Relaxed crystal structures

RbMnIO6 (P312), relaxed in r2SCAN+U:
{"group": "P312", "cell": {"a": 5.041, "c": 6.41}, "sites": [["Rb", "1a", 0, 0, 0], ["Mn", "1d", "1/3", "2/3", 0.5], ["I", "1f", "2/3", "1/3", 0.5], ["O", "6l", 0.3817, 0.0031, 0.6656]]}
